Relaxed structures from a DFT study of RuO2 adsorbed on Ru/Si-terminated CsCl-type RuSi(110)

They can include metastable forms and reference structures, such as a clean host or a free molecule. Learned potentials proposed many of the starting structures, and made any amorphous part.

A slab (O2Ru33Si32), relaxed in rev-vdW-DF2 with the first 32 atoms held:
67
Lattice="10.1525 0 0 -3.3842 9.5719 0 0 0 22.5" pbc="T T F"
Ru 0.846 1.196 6
Si 3.384 1.196 6
Ru 5.922 1.196 6
Si 8.46 1.196 6
Si 0 3.59 6
Ru 2.538 3.59 6
Si 5.076 3.59 6
Ru 7.614 3.59 6
Ru -0.846 5.982 6
Si 1.692 5.982 6
Ru 4.23 5.982 6
Si 6.768 5.982 6
Si -1.692 8.375 6
Ru 0.846 8.375 6
Si 3.384 8.375 6
Ru 5.922 8.375 6
Si 0 0 8.072
Ru 2.538 0 8.072
Si 5.076 0 8.072
Ru 7.614 0 8.072
Ru -0.846 2.393 8.072
Si 1.692 2.393 8.072
Ru 4.23 2.393 8.072
Si 6.768 2.393 8.072
Si -1.692 4.786 8.072
Ru 0.846 4.786 8.072
Si 3.384 4.786 8.072
Ru 5.922 4.786 8.072
Ru -2.538 7.179 8.072
Si 0 7.179 8.072
Ru 2.538 7.179 8.072
Si 5.076 7.179 8.072
Ru 5.924 1.193 10.084
Ru 2.532 3.58 10.082
Ru 7.647 3.568 10.102
Ru -0.85 5.983 10.084
Ru 4.229 5.981 10.066
Ru 0.815 8.399 10.102
Ru 5.927 8.383 10.079
Ru 0.845 1.195 10.166
Si 3.392 1.195 10.21
Si 8.45 1.197 10.221
Si -0.004 3.597 10.21
Si 5.077 3.595 10.161
Si 1.697 5.985 10.161
Si 6.757 5.978 10.162
Si -1.688 8.366 10.221
Si 3.384 8.363 10.162
Ru 4.269 2.428 12.116
Ru 0.866 4.834 12.116
Ru 5.912 4.783 12.101
Ru 7.575 7.125 12.118
Ru 2.539 7.168 12.101
Ru 4.192 9.517 12.118
Ru 9.234 2.424 12.246
Si 1.821 2.576 12.229
Si 8.456 4.778 12.248
Si 6.665 9.426 12.219
Ru -0.793 9.514 12.246
Si 1.686 9.565 12.248
Si 6.768 2.395 12.251
Si 5.043 7.131 12.342
Si 0.002 7.179 12.251
Si 3.414 4.829 12.353
Ru 0.892 1.261 13.945
O 2.2 0.072 14.285
O -0.666 2.098 14.285

A slab (O2Ru33Si32, net moment 0.7 μB), relaxed in rev-vdW-DF2 with the first 32 atoms held:
67
Lattice="10.1525 0 0 -3.3842 9.5719 0 0 0 22.5" pbc="T T F"
Ru 0.846 1.196 6
Si 3.384 1.196 6
Ru 5.922 1.196 6
Si 8.46 1.196 6
Si 0 3.59 6
Ru 2.538 3.59 6
Si 5.076 3.59 6
Ru 7.614 3.59 6
Ru -0.846 5.982 6
Si 1.692 5.982 6
Ru 4.23 5.982 6
Si 6.768 5.982 6
Si -1.692 8.375 6
Ru 0.846 8.375 6
Si 3.384 8.375 6
Ru 5.922 8.375 6
Si 0 0 8.072
Ru 2.538 0 8.072
Si 5.076 0 8.072
Ru 7.614 0 8.072
Ru -0.846 2.393 8.072
Si 1.692 2.393 8.072
Ru 4.23 2.393 8.072
Si 6.768 2.393 8.072
Si -1.692 4.786 8.072
Ru 0.846 4.786 8.072
Si 3.384 4.786 8.072
Ru 5.922 4.786 8.072
Ru -2.538 7.179 8.072
Si 0 7.179 8.072
Ru 2.538 7.179 8.072
Si 5.076 7.179 8.072
Ru 2.572 3.611 10.018
Ru 0.862 8.426 10.037
Ru 0.831 1.174 10.079
Ru 5.923 1.215 10.118
Ru 7.648 3.564 10.145
Ru -0.844 5.942 10.064
Ru 4.221 6.024 10.083
Si 1.685 6.068 10.113
Ru 5.907 8.384 10.088
Si 3.336 1.206 10.221
Si 8.444 1.197 10.205
Si 0.027 3.552 10.173
Si 5.06 3.561 10.168
Si 6.759 5.976 10.17
Si -1.659 8.332 10.205
Si 3.384 8.388 10.191
Ru 0.977 4.761 12.044
Ru 5.832 4.754 12.105
Ru 2.46 7.188 12.123
Ru 7.583 7.154 12.112
Ru 4.231 9.569 12.144
Ru -0.765 2.434 12.2
Ru 4.17 2.356 12.167
Si 3.359 4.726 12.207
Si 5.009 7.153 12.237
Ru -0.877 9.502 12.182
Si 1.632 9.519 12.234
Si 6.765 9.542 12.189
Si 6.739 2.389 12.28
Si 8.286 4.774 12.352
Si 1.703 2.227 12.798
Si -0.163 6.947 12.976
O 0.474 2.446 14.002
Ru -0.244 4.374 14.05
O -0.37 6.263 14.511

A slab (O2Ru33Si32, net moment 0.9 μB), relaxed in rev-vdW-DF2 with the first 32 atoms held:
67
Lattice="10.1525 0 0 -3.3842 9.5719 0 0 0 22.5" pbc="T T F"
Ru 0.846 1.196 6
Si 3.384 1.196 6
Ru 5.922 1.196 6
Si 8.46 1.196 6
Si 0 3.59 6
Ru 2.538 3.59 6
Si 5.076 3.59 6
Ru 7.614 3.59 6
Ru -0.846 5.982 6
Si 1.692 5.982 6
Ru 4.23 5.982 6
Si 6.768 5.982 6
Si -1.692 8.375 6
Ru 0.846 8.375 6
Si 3.384 8.375 6
Ru 5.922 8.375 6
Si 0 0 8.072
Ru 2.538 0 8.072
Si 5.076 0 8.072
Ru 7.614 0 8.072
Ru -0.846 2.393 8.072
Si 1.692 2.393 8.072
Ru 4.23 2.393 8.072
Si 6.768 2.393 8.072
Si -1.692 4.786 8.072
Ru 0.846 4.786 8.072
Si 3.384 4.786 8.072
Ru 5.922 4.786 8.072
Ru -2.538 7.179 8.072
Si 0 7.179 8.072
Ru 2.538 7.179 8.072
Si 5.076 7.179 8.072
Ru 0.823 8.353 10.037
Ru 0.823 1.225 10.137
Ru 5.947 1.219 10.1
Ru 2.519 3.59 10.085
Ru -0.858 5.963 10.091
Ru 4.203 5.992 10.077
Ru 5.944 8.362 10.062
Si 3.422 1.183 10.195
Si 8.469 1.167 10.194
Si 0 3.594 10.224
Si 5.045 3.612 10.164
Ru 7.669 3.552 10.157
Si 1.682 5.984 10.171
Si 6.785 6.002 10.153
Si -1.681 8.384 10.182
Si 3.337 8.371 10.164
Ru 2.633 0.023 12.146
Ru 4.155 2.445 12.126
Si 6.594 2.551 12.143
Ru 0.845 4.809 12.137
Ru 5.917 4.884 12.085
Ru -2.501 7.188 12.129
Ru 2.5 7.214 12.132
Ru 4.309 9.465 12.113
Si -1.676 4.807 12.25
Si -3.275 9.532 12.235
Ru 9.326 2.312 12.323
Si 1.664 2.421 12.267
Si 3.384 4.838 12.256
Si 0.028 7.247 12.266
Si 5.085 7.197 12.27
Si 5.158 0.011 12.921
Ru 7.329 1.451 14.023
O 8.971 2.158 14.329
O 5.601 0.602 14.429

A slab (O2Ru33Si32, net moment 0.7 μB), relaxed in rev-vdW-DF2 with the first 32 atoms held:
67
Lattice="10.1525 0 0 -3.3842 9.5719 0 0 0 22.5" pbc="T T F"
Ru 0.846 1.196 6
Si 3.384 1.196 6
Ru 5.922 1.196 6
Si 8.46 1.196 6
Si 0 3.59 6
Ru 2.538 3.59 6
Si 5.076 3.59 6
Ru 7.614 3.59 6
Ru -0.846 5.982 6
Si 1.692 5.982 6
Ru 4.23 5.982 6
Si 6.768 5.982 6
Si -1.692 8.375 6
Ru 0.846 8.375 6
Si 3.384 8.375 6
Ru 5.922 8.375 6
Si 0 0 8.072
Ru 2.538 0 8.072
Si 5.076 0 8.072
Ru 7.614 0 8.072
Ru -0.846 2.393 8.072
Si 1.692 2.393 8.072
Ru 4.23 2.393 8.072
Si 6.768 2.393 8.072
Si -1.692 4.786 8.072
Ru 0.846 4.786 8.072
Si 3.384 4.786 8.072
Ru 5.922 4.786 8.072
Ru -2.538 7.179 8.072
Si 0 7.179 8.072
Ru 2.538 7.179 8.072
Si 5.076 7.179 8.072
Ru 0.856 8.414 10.019
Ru 5.965 8.408 10.037
Ru 0.864 1.204 10.119
Ru 5.965 1.203 10.083
Ru 2.503 3.613 10.146
Ru 7.628 3.578 10.089
Ru -0.863 5.962 10.08
Ru 4.192 5.972 10.064
Si 3.467 8.398 10.112
Si 3.364 1.171 10.168
Si 8.473 1.201 10.191
Si 0.006 3.575 10.205
Si 5.073 3.577 10.17
Si 1.648 5.996 10.173
Si 6.715 5.998 10.205
Si -1.667 8.334 10.22
Ru 2.477 7.294 12.046
Ru 4.229 2.296 12.105
Ru 9.304 2.392 12.144
Ru 5.909 4.746 12.112
Ru 4.264 9.504 12.122
Si 6.766 2.32 12.236
Si 8.433 4.774 12.189
Ru 0.858 4.878 12.2
Ru 7.553 7.126 12.182
Ru -0.86 9.5 12.166
Si 1.642 9.526 12.207
Si 6.738 9.499 12.233
Si 1.698 2.363 12.28
Si 3.432 4.615 12.355
Si -0.168 7.134 12.797
Si 4.915 6.946 12.979
O 0.454 6.05 14
Ru 2.512 6.016 14.048
O 4.337 6.521 14.513

A slab (O2Ru33Si32), relaxed in rev-vdW-DF2 with the first 32 atoms held:
67
Lattice="10.1525 0 0 -3.3842 9.5719 0 0 0 22.5" pbc="T T F"
Ru 0.846 1.196 6
Si 3.384 1.196 6
Ru 5.922 1.196 6
Si 8.46 1.196 6
Si 0 3.59 6
Ru 2.538 3.59 6
Si 5.076 3.59 6
Ru 7.614 3.59 6
Ru -0.846 5.982 6
Si 1.692 5.982 6
Ru 4.23 5.982 6
Si 6.768 5.982 6
Si -1.692 8.375 6
Ru 0.846 8.375 6
Si 3.384 8.375 6
Ru 5.922 8.375 6
Si 0 0 8.072
Ru 2.538 0 8.072
Si 5.076 0 8.072
Ru 7.614 0 8.072
Ru -0.846 2.393 8.072
Si 1.692 2.393 8.072
Ru 4.23 2.393 8.072
Si 6.768 2.393 8.072
Si -1.692 4.786 8.072
Ru 0.846 4.786 8.072
Si 3.384 4.786 8.072
Ru 5.922 4.786 8.072
Ru -2.538 7.179 8.072
Si 0 7.179 8.072
Ru 2.538 7.179 8.072
Si 5.076 7.179 8.072
Ru 0.859 1.193 10.086
Ru 5.884 1.177 10.062
Ru 2.543 3.594 10.078
Ru 7.641 3.608 10.056
Ru -0.853 6.011 10.075
Si 1.685 5.968 10.145
Ru 4.259 5.973 10.058
Ru 5.912 8.405 10.108
Si 3.377 1.215 10.205
Si 8.418 1.217 10.238
Si -0.003 3.587 10.15
Si 5.128 3.586 10.185
Si 6.773 5.999 10.163
Si -1.691 8.404 10.211
Ru 0.847 8.373 10.153
Si 3.41 8.373 10.187
Ru -0.809 2.404 12.133
Ru 0.81 4.785 12.098
Ru 5.973 4.798 12.112
Ru 2.596 7.034 12.096
Ru 7.599 7.192 12.128
Si 0.026 0.014 12.246
Ru 7.598 0.008 12.182
Ru 2.525 0.087 12.163
Si 1.728 2.46 12.248
Ru 4.222 2.491 12.18
Si -0.055 7.106 12.205
Si 3.339 4.715 12.288
Si -1.694 4.79 12.256
Si 5.077 7.221 12.253
Si 1.781 9.279 12.269
Si 7.143 2.742 13.013
O 0.866 9.298 13.707
Ru 5.399 1.375 13.926
O 6.703 2.618 14.623

A slab (O2Ru33Si32), relaxed in rev-vdW-DF2 with the first 32 atoms held:
67
Lattice="10.1525 0 0 -3.3842 9.5719 0 0 0 22.5" pbc="T T F"
Ru 0.846 1.196 6
Si 3.384 1.196 6
Ru 5.922 1.196 6
Si 8.46 1.196 6
Si 0 3.59 6
Ru 2.538 3.59 6
Si 5.076 3.59 6
Ru 7.614 3.59 6
Ru -0.846 5.982 6
Si 1.692 5.982 6
Ru 4.23 5.982 6
Si 6.768 5.982 6
Si -1.692 8.375 6
Ru 0.846 8.375 6
Si 3.384 8.375 6
Ru 5.922 8.375 6
Si 0 0 8.072
Ru 2.538 0 8.072
Si 5.076 0 8.072
Ru 7.614 0 8.072
Ru -0.846 2.393 8.072
Si 1.692 2.393 8.072
Ru 4.23 2.393 8.072
Si 6.768 2.393 8.072
Si -1.692 4.786 8.072
Ru 0.846 4.786 8.072
Si 3.384 4.786 8.072
Ru 5.922 4.786 8.072
Ru -2.538 7.179 8.072
Si 0 7.179 8.072
Ru 2.538 7.179 8.072
Si 5.076 7.179 8.072
Ru 0.852 1.216 10.08
Ru 5.916 1.176 10.08
Ru 2.52 3.576 10.079
Si 5.048 3.55 10.107
Ru 7.582 3.571 10.081
Ru 4.223 5.946 10.081
Ru -0.84 6.019 10.081
Si -1.664 8.415 10.107
Ru 0.863 8.389 10.08
Ru 5.954 8.393 10.081
Si 3.384 1.197 10.18
Si 8.46 1.196 10.152
Si -0.032 3.612 10.243
Si 1.692 5.982 10.152
Si 6.768 5.982 10.222
Si 3.416 8.353 10.243
Ru 4.265 2.442 12.102
Ru -0.881 9.523 12.102
Si 4.997 0.057 12.173
Ru 7.534 0.074 12.173
Ru -0.764 2.319 12.173
Si 1.772 2.336 12.173
Ru 0.944 4.734 12.173
Ru 5.918 4.78 12.21
Ru -2.533 7.185 12.21
Ru 2.441 7.231 12.173
Si 6.907 2.541 12.277
Si 3.478 4.967 12.278
Si -0.092 6.999 12.277
Si 6.631 9.425 12.277
Si -0.918 4.239 13.507
Si 4.304 7.724 13.506
Ru 6.769 5.983 14.028
O 8.283 4.912 14.635
O 5.256 7.054 14.636
